Relaxed crystal structures

Pb3As2Te2S4 (R-3m), relaxed in r2SCAN+rVV10:
{"group": "R-3m", "cell": {"a": 4.052, "c": 60.168}, "sites": [["Pb", "3a", 0, 0, 0], ["Pb", "6c", 0, 0, 0.2739], ["As", "6c", 0, 0, 0.4474], ["Te", "6c", 0, 0, 0.1935], ["S", "6c", 0, 0, 0.0884], ["S", "6c", 0, 0, 0.3629]]}
